Relaxed structures from a DFT study of these cases:
- tricarbonyl(trimethylenemethane)ruthenium adsorbed on a full inhibitor layer of benzoic acid (bound by PhCOOH + NH2* → C7H5O2* + NH3; 4.3 per nm²) on amorphous Si3N4 with 4.3 NH2 and 4.3 NH per nm²
- the reaction N-H* + Ru(tmm)(CO)3 → N-Ru(CO)3(tmm·H)* (Ru(tmm)(CO)3 = tricarbonyl(trimethylenemethane)ruthenium) at a full inhibitor layer of benzoic acid (bound by PhCOOH + NH2* → C7H5O2* + NH3; 4.3 per nm²) on amorphous Si3N4 with 4.3 NH2 and 4.3 NH per nm²
- the reaction Ru(tmm)(CO)3 → Ru(tmm)(CO)2* + CO (Ru(tmm)(CO)3 = tricarbonyl(trimethylenemethane)ruthenium) at a full inhibitor layer of benzoic acid (bound by PhCOOH + NH2* → C7H5O2* + NH3; 4.3 per nm²) on amorphous Si3N4 with 4.3 NH2 and 4.3 NH per nm²
- the reaction [C7H5O2]* + Ru(tmm)(CO)3 → [C7H5O2]Ru(tmm)(CO)2* + CO (Ru(tmm)(CO)3 = tricarbonyl(trimethylenemethane)ruthenium) at a full inhibitor layer of benzoic acid (bound by PhCOOH + NH2* → C7H5O2* + NH3; 4.3 per nm²) on amorphous Si3N4 with 4.3 NH2 and 4.3 NH per nm²
- tricarbonyl(trimethylenemethane)ruthenium adsorbed on a full inhibitor layer of benzoic acid (bound by PhCOOH + NH2* → C7H5O2* + NH3; 4.3 per nm²), less one molecule per cell, on amorphous Si3N4 with 4.3 NH2 and 4.3 NH per nm²
- the reaction [C7H5O2]* + Ru(tmm)(CO)3 → [C7H5O2]Ru(tmm)(CO)2* + CO (Ru(tmm)(CO)3 = tricarbonyl(trimethylenemethane)ruthenium) at a full inhibitor layer of benzoic acid (bound by PhCOOH + NH2* → C7H5O2* + NH3; 4.3 per nm²), less one molecule per cell, on amorphous Si3N4 with 4.3 NH2 and 4.3 NH per nm²
- the reaction N-H* + Ru(tmm)(CO)3 → N-Ru(CO)3(tmm·H)* (Ru(tmm)(CO)3 = tricarbonyl(trimethylenemethane)ruthenium) at a full inhibitor layer of benzoic acid (bound by PhCOOH + NH2* → C7H5O2* + NH3; 4.3 per nm²), less one molecule per cell, on amorphous Si3N4 with 4.3 NH2 and 4.3 NH per nm²
- the reaction Ru(tmm)(CO)3 → Ru(tmm)(CO)2* + CO (Ru(tmm)(CO)3 = tricarbonyl(trimethylenemethane)ruthenium) at a full inhibitor layer of benzoic acid (bound by PhCOOH + NH2* → C7H5O2* + NH3; 4.3 per nm²), less one molecule per cell, on amorphous Si3N4 with 4.3 NH2 and 4.3 NH per nm²

They can include metastable forms and reference structures, such as a clean host or a free molecule. Learned potentials proposed many of the starting structures, and made any amorphous part.

A slab (C42H49N41O13RuSi31), relaxed in r2SCAN+rVV10 with the first 39 atoms held:
177
Lattice="10.7284 0 0 0.5929 10.8538 0 0 0 32.5" pbc="T T F"
H 2.188 4.547 6
H 5.754 2.33 6.18
H 10.494 4.261 6.169
H 3.997 7.335 6.398
H 6.981 8.052 6.418
H 3.483 2.948 6.589
H 6.258 10.457 6.727
H 5.228 4.859 6.786
Si 1.007 4.577 6.898
H 1.956 8.568 7.009
H 10.335 1.802 7.179
N 3.734 6.919 7.282
Si 5.192 1.868 7.478
N 3.711 2.662 7.536
N 8.811 6.255 7.483
H 2.967 10.382 7.474
N 5.474 0.144 7.553
H 8.732 0.884 7.606
H 11.187 8.916 7.608
N 0.959 6.191 7.706
Si 7.428 7.49 7.714
N 8.138 0.096 7.828
Si 4.791 5.75 7.882
Si 2.231 7.385 7.867
N 10.335 8.554 8.019
N 1.193 3.546 8.275
Si 10.277 6.88 8.401
N 3.258 10.443 8.433
Si 10.619 2.415 8.501
N 6.178 6.616 8.522
Si 6.697 0.455 8.707
N 6.376 2.136 8.839
Si 2.889 3.427 8.774
Si 9.291 9.658 8.783
Si 8.696 4.95 8.914
N 7.897 8.588 8.904
N 9.094 3.269 8.985
N 3.942 4.813 9.137
N 2.371 7.853 9.543
Si 2.268 0.801 9.611
N 0.546 1.143 9.56
Si 3.477 9.264 9.637
Si 7.491 3.035 9.838
N 9.809 5.95 9.787
N 7.268 4.74 9.88
N 3.088 2.269 9.995
N 4.975 8.647 10.024
Si 6.633 8.92 10.029
Si 6.412 6.196 10.212
N 7.104 10.531 10.335
N 9.645 10.537 10.308
Si 3.918 5.094 10.83
N 3.417 10.569 10.806
Si 10.533 0.258 10.891
Si 1.954 7.073 11.111
N 7.033 7.585 11.069
N 4.997 6.295 11.228
N 2.281 5.336 11.269
N 7.768 2.487 11.482
Si 10.015 5.755 11.456
Si 8.424 10.335 11.502
Si 3.66 2.461 11.619
Si 4.698 7.945 11.633
N 0.963 9.675 11.608
N 4.641 3.812 11.662
N 11.099 7.057 11.762
N 10.483 4.109 11.871
N 3.031 7.993 12.15
N 4.749 1.272 12.18
Si 4.382 10.713 12.25
N 10.492 1.354 12.262
Si 9.422 2.741 12.28
Si 1.432 4.231 12.332
N 8.949 8.863 12.342
Si 10.629 8.579 12.441
Si 6.44 1.741 12.528
N 8.679 6.003 12.478
Si 7.934 7.498 12.477
N 2.203 2.697 12.551
H 4.846 4.132 12.608
N 5.279 9.286 12.599
Si 2.138 9.364 12.847
N 7.383 0.38 12.885
Si 1.285 1.379 13.199
N 2.949 10.832 13.306
H 8.777 5.528 13.386
H 5.467 9.161 13.586
H 7.811 10.677 13.711
O 6.25 2.755 13.874
O 9.023 2.784 13.896
O 1.312 4.92 13.858
O 6.973 7.529 13.857
N 0.856 8.829 13.88
O 3.508 5.217 14.269
C 2.352 5.25 14.636
H 0.92 8.169 14.641
O 0.805 1.615 14.778
O 9.015 4.786 14.911
H 4.73 7.466 14.934
C 5.79 2.176 15.01
C 9.024 3.57 14.965
O 5.523 0.992 15.062
C 7.46 7.904 15.052
H 6.371 4.872 15.201
O 8.648 7.927 15.3
H 8.638 0.902 15.412
H 10.699 6.38 15.351
O 2.572 2.689 15.673
C 1.673 1.892 15.783
C 5.046 8.079 15.771
C 1.909 5.677 15.985
C 6.403 8.337 15.989
C 6.098 4.416 16.144
H 1.019 10.336 16.107
C 5.722 3.074 16.185
C 0.658 6.263 16.178
C 8.741 1.478 16.324
C 8.989 2.847 16.251
H 3.057 8.363 16.521
C 4.11 8.566 16.673
H 3.713 4.998 16.89
C 1.409 1.15 17.038
C 1.37 10.762 17.042
C 2.76 5.472 17.067
C 6.807 9.052 17.113
H 7.866 9.215 17.249
H 9.354 4.653 17.334
C 6.138 5.152 17.322
H 6.437 6.192 17.296
H 5.043 1.452 17.396
C 5.341 2.494 17.398
C 9.164 3.592 17.419
C 11.008 6.668 17.45
C 8.641 0.875 17.567
H 10.039 7.136 17.581
H 9.056 10.665 17.63
C 4.519 9.305 17.778
C 5.87 9.543 18.003
C 1.863 1.71 18.235
H 2.357 2.675 18.201
H 0.738 9.105 18.241
C 1.204 10.082 18.242
C 2.364 5.848 18.341
C 5.771 4.567 18.528
C 1.125 6.453 18.534
H 3.78 9.691 18.467
C 5.358 3.239 18.565
C 8.818 1.613 18.73
C 9.094 2.973 18.655
H 6.188 10.123 18.863
H 7.908 7.043 19.002
H 3.027 5.678 19.182
H 8.977 8.504 19.322
C 1.665 1.041 19.433
H 5.787 5.156 19.439
C 1.636 10.649 19.435
H 5.064 2.782 19.503
H 0.82 6.755 19.531
H 9.252 3.552 19.559
H 8.754 1.125 19.696
C 8.488 7.619 19.713
H 1.999 1.487 20.363
H 1.502 10.113 20.369
H 7.712 5.274 20.718
O 4.589 7.405 20.748
C 9.073 6.957 20.836
C 5.659 7.621 21.09
O 6.711 0.153 21.428
C 8.291 5.897 21.389
H 10.197 8.712 21.433
C 7.34 9.867 21.534
Ru 7.452 7.966 21.666
C 9.688 7.825 21.792
H 8.618 5.432 22.312
H 10.053 7.408 22.722
C 7.096 7.837 23.541
O 6.922 7.734 24.667

A slab (C42H49N41O13RuSi31), relaxed in r2SCAN+rVV10 with the first 39 atoms held:
177
Lattice="10.7284 0 0 0.5929 10.8538 0 0 0 32.5" pbc="T T F"
H 2.188 4.547 6
H 5.754 2.33 6.18
H 10.494 4.261 6.169
H 3.997 7.335 6.398
H 6.981 8.052 6.418
H 3.483 2.948 6.589
H 6.258 10.457 6.727
H 5.228 4.859 6.786
Si 1.007 4.577 6.898
H 1.956 8.568 7.009
H 10.335 1.802 7.179
N 3.734 6.919 7.282
Si 5.192 1.868 7.478
N 3.711 2.662 7.536
N 8.811 6.255 7.483
H 2.967 10.382 7.474
N 5.474 0.144 7.553
H 8.732 0.884 7.606
H 11.187 8.916 7.608
N 0.959 6.191 7.706
Si 7.428 7.49 7.714
N 8.138 0.096 7.828
Si 4.791 5.75 7.882
Si 2.231 7.385 7.867
N 10.335 8.554 8.019
N 1.193 3.546 8.275
Si 10.277 6.88 8.401
N 3.258 10.443 8.433
Si 10.619 2.415 8.501
N 6.178 6.616 8.522
Si 6.697 0.455 8.707
N 6.376 2.136 8.839
Si 2.889 3.427 8.774
Si 9.291 9.658 8.783
Si 8.696 4.95 8.914
N 7.897 8.588 8.904
N 9.094 3.269 8.985
N 3.942 4.813 9.137
N 2.371 7.853 9.543
Si 2.269 0.801 9.611
N 0.547 1.143 9.558
Si 3.478 9.264 9.637
Si 7.489 3.036 9.837
N 9.805 5.954 9.789
N 7.268 4.741 9.881
N 3.088 2.27 9.995
N 4.976 8.647 10.025
Si 6.635 8.919 10.031
Si 6.413 6.197 10.213
N 7.106 10.531 10.334
N 9.647 10.537 10.305
Si 3.919 5.094 10.83
N 3.418 10.568 10.805
Si 10.534 0.259 10.889
Si 1.956 7.073 11.111
N 7.034 7.585 11.075
N 4.998 6.296 11.228
N 2.284 5.338 11.27
N 7.764 2.487 11.48
Si 10.015 5.758 11.457
Si 8.428 10.334 11.498
Si 3.661 2.462 11.618
Si 4.699 7.946 11.634
N 0.964 9.677 11.608
N 4.641 3.814 11.667
N 11.1 7.059 11.76
N 10.485 4.11 11.856
N 3.032 7.995 12.149
N 4.75 1.271 12.172
N 10.491 1.358 12.257
Si 9.422 2.747 12.268
Si 1.431 4.233 12.329
N 8.953 8.863 12.338
Si 4.383 10.713 12.25
Si 10.632 8.58 12.44
Si 6.441 1.736 12.53
N 8.685 6.006 12.49
Si 7.937 7.502 12.485
N 2.204 2.699 12.55
H 4.843 4.134 12.613
N 5.28 9.287 12.6
Si 2.139 9.365 12.846
N 7.389 0.376 12.881
Si 1.284 1.382 13.195
N 2.949 10.835 13.305
H 8.768 5.526 13.396
H 5.49 9.168 13.583
H 7.809 10.669 13.703
O 6.239 2.714 13.902
O 9.016 2.815 13.871
O 1.292 4.919 13.853
O 6.985 7.54 13.873
N 0.858 8.828 13.879
O 3.478 5.239 14.302
H 0.92 8.165 14.638
C 2.316 5.256 14.651
O 0.799 1.618 14.77
H 4.759 7.524 14.909
O 5.502 0.907 15.019
C 5.765 2.094 15.011
C 8.972 3.558 14.969
O 8.928 4.774 14.96
C 7.492 7.861 15.077
H 8.71 0.872 15.229
H 6.278 4.795 15.299
H 10.647 6.372 15.327
O 8.685 7.911 15.294
O 2.548 2.707 15.679
C 1.662 1.895 15.78
C 5.086 8.034 15.808
C 1.841 5.663 15.995
C 6.449 8.209 16.065
H 1.075 10.305 16.061
C 8.74 1.387 16.182
C 8.925 2.768 16.212
C 5.667 2.948 16.215
C 6.005 4.301 16.222
C 0.582 6.237 16.169
H 3.095 8.343 16.542
C 4.153 8.476 16.734
H 3.625 4.974 16.936
C 1.409 1.132 17.023
C 1.408 10.726 17.004
C 2.664 5.439 17.095
C 6.864 8.773 17.272
H 9.071 10.473 17.342
C 8.609 0.691 17.371
H 5.016 1.269 17.366
C 5.286 2.318 17.402
C 9.009 3.44 17.432
H 9.151 4.513 17.43
C 6.01 5 17.423
H 6.29 6.045 17.436
C 10.891 6.608 17.439
H 7.925 8.854 17.459
H 9.917 7.066 17.553
C 4.571 9.085 17.912
C 1.837 1.688 18.231
H 2.303 2.667 18.216
H 0.808 9.035 18.174
C 5.928 9.218 18.189
C 1.25 10.024 18.192
C 2.228 5.778 18.367
C 0.978 6.368 18.54
C 8.687 1.357 18.588
C 8.901 2.732 18.617
C 5.267 3.026 18.592
C 5.646 4.365 18.605
H 3.833 9.45 18.615
H 6.253 9.688 19.112
H 2.866 5.585 19.221
C 1.646 0.996 19.417
O 8.23 6.571 19.384
C 1.653 10.587 19.397
H 8.599 0.802 19.516
H 4.972 2.53 19.51
H 5.653 4.917 19.539
H 0.641 6.642 19.535
H 8.974 3.254 19.565
C 7.595 6.825 20.299
H 1.517 10.036 20.321
H 1.957 1.439 20.357
O 3.812 7.636 20.823
C 4.885 7.472 21.183
H 6.973 4.323 21.939
Ru 6.627 7.159 21.916
C 7.116 8.999 22.077
O 7.419 10.098 22.186
H 5.271 4.714 22.51
C 6.313 5.005 22.461
H 8.886 5.64 22.779
C 8.182 6.295 23.277
C 6.848 5.83 23.499
C 5.945 6.81 24.021
H 8.605 7.013 23.969
H 4.896 6.557 24.108
H 6.32 7.538 24.73

A slab (C42H49N41O13RuSi31), relaxed in r2SCAN+rVV10 with the first 39 atoms held:
177
Lattice="10.7284 0 0 0.5929 10.8538 0 0 0 32.5" pbc="T T F"
H 2.188 4.547 6
H 5.754 2.33 6.18
H 10.494 4.261 6.169
H 3.997 7.335 6.398
H 6.981 8.052 6.418
H 3.483 2.948 6.589
H 6.258 10.457 6.727
H 5.228 4.859 6.786
Si 1.007 4.577 6.898
H 1.956 8.568 7.009
H 10.335 1.802 7.179
N 3.734 6.919 7.282
Si 5.192 1.868 7.478
N 3.711 2.662 7.536
N 8.811 6.255 7.483
H 2.967 10.382 7.474
N 5.474 0.144 7.553
H 8.732 0.884 7.606
H 11.187 8.916 7.608
N 0.959 6.191 7.706
Si 7.428 7.49 7.714
N 8.138 0.096 7.828
Si 4.791 5.75 7.882
Si 2.231 7.385 7.867
N 10.335 8.554 8.019
N 1.193 3.546 8.275
Si 10.277 6.88 8.401
N 3.258 10.443 8.433
Si 10.619 2.415 8.501
N 6.178 6.616 8.522
Si 6.697 0.455 8.707
N 6.376 2.136 8.839
Si 2.889 3.427 8.774
Si 9.291 9.658 8.783
Si 8.696 4.95 8.914
N 7.897 8.588 8.904
N 9.094 3.269 8.985
N 3.942 4.813 9.137
N 2.371 7.853 9.543
Si 2.267 0.801 9.611
N 0.545 1.143 9.56
Si 3.477 9.264 9.637
Si 7.492 3.035 9.838
N 9.81 5.949 9.787
N 7.267 4.74 9.879
N 3.087 2.269 9.995
N 4.975 8.647 10.025
Si 6.634 8.919 10.03
Si 6.412 6.195 10.212
N 7.105 10.531 10.335
N 9.645 10.537 10.308
Si 3.918 5.094 10.83
N 3.416 10.568 10.806
Si 10.533 0.259 10.891
Si 1.954 7.072 11.112
N 7.033 7.584 11.069
N 4.997 6.295 11.228
N 2.281 5.336 11.269
N 7.77 2.486 11.481
Si 10.015 5.755 11.457
Si 8.425 10.335 11.502
Si 3.661 2.461 11.618
Si 4.697 7.945 11.633
N 0.963 9.675 11.607
N 4.642 3.811 11.659
N 11.098 7.057 11.762
N 10.483 4.109 11.874
N 4.749 1.27 12.177
N 3.03 7.993 12.15
Si 4.382 10.712 12.249
N 10.492 1.354 12.263
Si 9.422 2.741 12.282
Si 1.433 4.232 12.333
N 8.95 8.862 12.342
Si 10.63 8.579 12.442
Si 6.44 1.74 12.525
N 8.678 6.002 12.477
Si 7.935 7.498 12.477
N 2.204 2.697 12.551
H 4.849 4.131 12.605
N 5.279 9.286 12.599
Si 2.137 9.364 12.847
N 7.383 0.379 12.885
Si 1.286 1.38 13.2
N 2.949 10.833 13.306
H 8.781 5.529 13.387
H 5.462 9.161 13.588
H 7.814 10.678 13.713
O 6.248 2.757 13.866
O 9.022 2.784 13.9
O 1.318 4.922 13.861
O 6.978 7.531 13.86
N 0.855 8.831 13.88
O 3.518 5.214 14.253
C 2.365 5.252 14.629
H 0.917 8.174 14.644
O 0.808 1.618 14.779
O 9.037 4.791 14.905
H 4.739 7.464 14.936
C 5.781 2.187 15.004
C 9.034 3.575 14.965
O 5.51 1.005 15.063
C 7.461 7.924 15.052
H 6.393 4.873 15.163
O 8.647 7.945 15.308
H 8.649 0.909 15.432
H 10.715 6.375 15.37
O 2.574 2.696 15.672
C 1.677 1.898 15.785
C 5.045 8.101 15.759
C 1.937 5.689 15.979
C 6.399 8.376 15.975
C 6.119 4.43 16.112
H 1.006 10.351 16.116
C 5.719 3.096 16.169
C 0.688 6.273 16.186
C 8.752 1.492 16.34
C 8.998 2.861 16.256
H 3.05 8.388 16.493
C 4.101 8.603 16.643
H 3.762 5.032 16.861
C 1.412 1.158 17.041
C 2.809 5.503 17.048
C 1.361 10.776 17.049
C 6.793 9.127 17.08
H 6.525 6.201 17.246
H 7.85 9.308 17.213
H 9.363 4.676 17.323
C 6.192 5.173 17.283
H 5.007 1.503 17.397
C 5.331 2.537 17.388
C 9.175 3.615 17.418
C 11.061 6.699 17.459
C 8.661 0.897 17.588
H 10.095 7.171 17.603
C 4.498 9.372 17.731
H 9.093 10.685 17.662
C 5.846 9.629 17.954
C 1.871 1.717 18.236
H 2.373 2.677 18.201
C 2.436 5.898 18.323
H 0.694 9.139 18.257
C 1.182 10.104 18.251
H 3.755 9.765 18.411
C 5.376 3.291 18.549
C 5.828 4.607 18.499
C 1.2 6.504 18.529
C 8.838 1.644 18.745
C 9.108 3.005 18.658
H 7.702 7.419 18.812
H 6.149 10.235 18.802
H 3.115 5.744 19.154
C 1.666 1.053 19.436
H 5.894 5.197 19.407
C 1.619 10.669 19.443
H 5.078 2.851 19.494
H 8.468 5.897 19.501
H 0.916 6.828 19.524
H 9.264 3.586 19.561
C 8.252 6.952 19.62
H 8.789 1.16 19.713
H 8.168 9.611 19.833
H 2.005 1.496 20.365
C 9.136 7.757 20.404
H 1.471 10.139 20.377
C 8.702 9.101 20.625
O 4.678 8.465 20.913
C 5.733 8.108 21.175
H 9.269 9.727 21.303
H 9.934 6.05 21.479
C 9.689 7.103 21.55
Ru 7.49 7.508 21.651
C 6.954 5.748 22.16
H 10.277 7.683 22.251
O 6.659 4.675 22.426
C 7.491 8.29 23.397
O 7.533 8.767 24.435

A slab (C35H46N42O11RuSi31), relaxed in r2SCAN+rVV10 with the first 39 atoms held:
166
Lattice="10.7284 0 0 0.5929 10.8538 0 0 0 30" pbc="T T F"
H 2.188 4.547 6
H 5.754 2.33 6.18
H 10.494 4.261 6.169
H 3.997 7.335 6.398
H 6.981 8.052 6.418
H 3.483 2.948 6.589
H 6.258 10.457 6.727
H 5.228 4.859 6.786
Si 1.007 4.577 6.898
H 1.956 8.568 7.009
H 10.335 1.802 7.178
N 3.734 6.919 7.282
Si 5.192 1.868 7.478
N 3.711 2.662 7.536
N 8.811 6.255 7.483
H 2.967 10.382 7.474
N 5.474 0.144 7.553
H 8.732 0.884 7.606
H 11.187 8.916 7.608
N 0.959 6.191 7.706
Si 7.428 7.49 7.714
N 8.138 0.096 7.828
Si 4.791 5.75 7.882
Si 2.231 7.385 7.867
N 10.335 8.554 8.019
N 1.193 3.546 8.275
Si 10.277 6.88 8.401
N 3.258 10.443 8.433
Si 10.619 2.415 8.501
N 6.178 6.616 8.522
Si 6.697 0.455 8.707
N 6.376 2.136 8.839
Si 2.889 3.427 8.774
Si 9.291 9.658 8.783
Si 8.696 4.95 8.914
N 7.897 8.588 8.904
N 9.094 3.269 8.985
N 3.942 4.813 9.137
N 2.371 7.853 9.543
Si 2.259 0.797 9.613
N 0.538 1.139 9.564
Si 3.479 9.263 9.637
Si 7.491 3.033 9.835
N 9.8 5.962 9.785
N 7.272 4.741 9.888
N 3.085 2.264 9.99
N 4.978 8.646 10.028
Si 6.639 8.917 10.039
Si 6.419 6.199 10.213
N 7.109 10.529 10.343
N 9.647 10.511 10.317
Si 3.932 5.093 10.829
N 3.405 10.564 10.809
Si 10.524 0.26 10.904
Si 1.96 7.075 11.11
N 7.046 7.581 11.082
N 5.006 6.295 11.234
N 2.301 5.344 11.27
Si 10.033 5.751 11.448
N 7.756 2.461 11.461
Si 8.43 10.317 11.513
Si 3.665 2.454 11.608
N 4.653 3.802 11.65
Si 4.696 7.946 11.637
N 0.952 9.678 11.634
N 10.521 4.105 11.787
N 11.103 7.058 11.75
N 4.741 1.257 12.171
N 3.03 7.995 12.155
N 10.476 1.364 12.268
Si 9.415 2.777 12.287
Si 1.44 4.219 12.29
Si 4.363 10.709 12.257
N 8.946 8.845 12.381
Si 6.435 1.715 12.487
N 2.213 2.689 12.54
N 8.726 6.007 12.517
Si 7.93 7.48 12.509
Si 10.63 8.565 12.456
H 4.856 4.115 12.598
N 5.275 9.291 12.597
N 7.395 0.377 12.891
Si 2.127 9.358 12.867
Si 1.28 1.384 13.192
H 8.579 5.277 13.214
N 2.93 10.833 13.318
H 5.496 9.174 13.578
H 7.824 10.683 13.724
O 6.256 2.712 13.847
O 1.318 4.875 13.844
N 8.998 3.338 13.856
O 6.935 7.514 13.868
N 0.855 8.796 13.894
O 3.526 5.118 14.227
H 8.312 2.844 14.402
H 9.8 3.559 14.435
C 2.376 5.185 14.609
O 0.713 1.751 14.718
H 0.908 8.148 14.666
H 4.635 7.545 14.842
C 5.85 2.147 15.009
O 5.553 0.975 15.097
C 7.36 7.773 15.122
H 6.966 4.649 15.176
H 10.63 5.95 15.458
O 8.51 7.612 15.472
C 4.933 8.166 15.68
C 1.456 2.081 15.793
O 2.658 2.195 15.768
C 1.972 5.618 15.965
C 6.289 8.317 15.991
H 9.498 1.754 16.071
C 6.553 4.302 16.115
C 5.901 3.068 16.17
C 0.648 5.972 16.243
H 2.92 8.677 16.224
C 3.971 8.784 16.467
H 3.956 5.38 16.729
C 9.958 2.168 16.959
C 0.615 2.341 16.989
C 2.938 5.661 16.969
C 6.666 9.046 17.121
H 7.237 5.996 17.243
C 6.695 5.059 17.273
H 7.721 9.151 17.346
H 4.845 1.664 17.381
C 5.354 2.62 17.375
O 0.542 9.821 17.435
C 11.026 6.369 17.523
C 4.353 9.537 17.569
H 10 6.652 17.726
C 5.699 9.654 17.906
H 8.114 2.399 18.029
C 9.19 2.515 18.06
C 1.231 2.825 18.142
H 2.306 2.96 18.139
H 3.597 10.039 18.164
C 2.578 6.045 18.251
C 5.468 3.396 18.517
C 6.151 4.609 18.471
C 1.259 6.395 18.528
C 10.787 9.76 18.467
H 5.993 10.241 18.767
H 3.327 6.069 19.035
C 9.806 3.022 19.2
C 0.461 3.165 19.244
H 6.269 5.206 19.368
H 5.042 3.047 19.451
H 0.975 6.69 19.53
O 8.413 7.119 19.911
O 7.168 0.786 20.049
C 9.031 8.078 20.014
C 8.038 0.039 20.065
H 9.2 3.31 20.053
H 0.938 3.562 20.133
Ru 10.073 9.661 20.255
H 1.088 0.415 20.578
H 2.053 8.816 20.624
C 0.197 0.256 21.174
C 1.147 8.724 21.212
H 10.453 1.149 21.564
H 0.96 7.751 21.65
C 0.63 9.878 21.878
C 10.079 9.692 22.493
H 9.856 8.735 22.948
H 9.58 10.55 22.924

A slab (C35H46N42O11RuSi31), relaxed in r2SCAN+rVV10 with the first 39 atoms held:
166
Lattice="10.7284 0 0 0.5929 10.8538 0 0 0 30" pbc="T T F"
H 2.188 4.547 6
H 5.754 2.33 6.18
H 10.494 4.261 6.169
H 3.997 7.335 6.398
H 6.981 8.052 6.418
H 3.483 2.948 6.589
H 6.258 10.457 6.727
H 5.228 4.859 6.786
Si 1.007 4.577 6.898
H 1.956 8.568 7.009
H 10.335 1.802 7.178
N 3.734 6.919 7.282
Si 5.192 1.868 7.478
N 3.711 2.662 7.536
N 8.811 6.255 7.483
H 2.967 10.382 7.474
N 5.474 0.144 7.553
H 8.732 0.884 7.606
H 11.187 8.916 7.608
N 0.959 6.191 7.706
Si 7.428 7.49 7.714
N 8.138 0.096 7.828
Si 4.791 5.75 7.882
Si 2.231 7.385 7.867
N 10.335 8.554 8.019
N 1.193 3.546 8.275
Si 10.277 6.88 8.401
N 3.258 10.443 8.433
Si 10.619 2.415 8.501
N 6.178 6.616 8.522
Si 6.697 0.455 8.707
N 6.376 2.136 8.839
Si 2.889 3.427 8.774
Si 9.291 9.658 8.783
Si 8.696 4.95 8.914
N 7.897 8.588 8.904
N 9.094 3.269 8.985
N 3.942 4.813 9.137
N 2.371 7.853 9.543
Si 2.261 0.798 9.612
N 0.541 1.139 9.561
Si 3.479 9.263 9.637
Si 7.492 3.032 9.836
N 9.799 5.963 9.785
N 7.271 4.74 9.887
N 3.086 2.266 9.991
N 4.978 8.647 10.03
Si 6.639 8.917 10.038
Si 6.418 6.197 10.213
N 7.109 10.529 10.343
N 9.647 10.519 10.312
Si 3.928 5.093 10.829
N 3.407 10.565 10.809
Si 10.525 0.263 10.897
Si 1.96 7.073 11.108
N 7.042 7.582 11.083
N 5.005 6.294 11.232
N 2.297 5.342 11.271
Si 10.032 5.749 11.447
N 7.757 2.464 11.464
Si 8.432 10.322 11.509
Si 3.663 2.455 11.61
Si 4.697 7.945 11.638
N 0.955 9.683 11.631
N 4.647 3.805 11.656
N 11.103 7.058 11.749
N 10.516 4.103 11.788
N 4.744 1.26 12.169
N 3.03 7.996 12.15
N 10.474 1.365 12.259
Si 9.414 2.777 12.295
Si 1.435 4.223 12.298
Si 4.37 10.709 12.256
Si 10.634 8.567 12.449
N 8.954 8.848 12.362
Si 6.438 1.719 12.489
N 2.21 2.692 12.545
N 8.718 6.002 12.508
Si 7.939 7.485 12.5
H 4.855 4.12 12.603
N 5.273 9.286 12.606
N 7.393 0.376 12.891
Si 2.134 9.36 12.859
Si 1.269 1.386 13.182
H 8.58 5.291 13.224
N 2.935 10.839 13.316
H 5.49 9.165 13.587
H 7.812 10.678 13.72
O 6.265 2.719 13.845
O 1.281 4.884 13.842
N 9.029 3.298 13.888
O 6.983 7.547 13.888
N 0.862 8.794 13.89
O 3.47 5.197 14.269
H 9.855 3.546 14.421
H 8.442 2.714 14.466
C 2.313 5.222 14.631
H 0.935 8.11 14.631
O 0.728 1.669 14.727
C 5.803 2.176 14.994
O 5.472 1.011 15.081
H 4.784 7.62 15.051
C 7.519 7.854 15.086
H 7 4.628 15.195
O 8.703 7.728 15.323
H 10.521 5.906 15.437
C 1.506 1.837 15.822
H 11.169 10.526 15.79
O 2.413 2.632 15.867
C 5.157 8.218 15.875
C 1.862 5.641 15.979
C 6.534 8.392 16.048
C 5.809 3.112 16.141
C 6.496 4.326 16.105
C 0.523 5.943 16.236
H 3.208 8.638 16.67
H 3.834 5.461 16.779
C 4.276 8.77 16.794
C 0.843 10.74 16.773
C 1.108 0.972 16.954
C 2.804 5.706 17.003
C 7.02 9.1 17.149
C 6.557 5.115 17.247
H 7.117 6.042 17.238
H 4.622 1.769 17.3
C 5.154 2.711 17.308
H 8.091 9.224 17.258
O 9.205 2.835 17.37
C 10.862 6.316 17.514
H 9.826 6.573 17.7
H 10.636 9.051 17.698
C 0.545 9.913 17.848
C 4.764 9.481 17.885
C 6.134 9.644 18.064
C 1.64 1.244 18.215
H 2.294 2.102 18.328
C 2.408 6.062 18.283
C 5.176 3.527 18.427
C 5.893 4.72 18.403
C 9.263 3.056 18.489
C 1.074 6.369 18.539
H 4.068 9.911 18.595
H 6.509 10.204 18.912
H 3.139 6.1 19.082
C 1.081 10.181 19.104
C 1.321 0.428 19.289
H 4.638 3.234 19.321
H 5.931 5.352 19.284
H 0.768 6.654 19.54
H 0.847 9.532 19.94
H 6.859 2.012 20.145
C 8.897 5.26 20.231
O 8.608 6.368 20.176
H 1.728 0.645 20.271
H 8.862 0.598 20.358
Ru 9.327 3.409 20.378
C 0.493 3.599 20.509
O 1.627 3.669 20.659
C 7.275 2.67 20.898
C 9.236 1.289 21.103
H 6.615 3.443 21.272
H 10.121 0.975 21.641
C 8.326 2.189 21.738
C 8.935 3.179 22.572
H 8.313 3.961 22.99
H 9.81 2.908 23.149
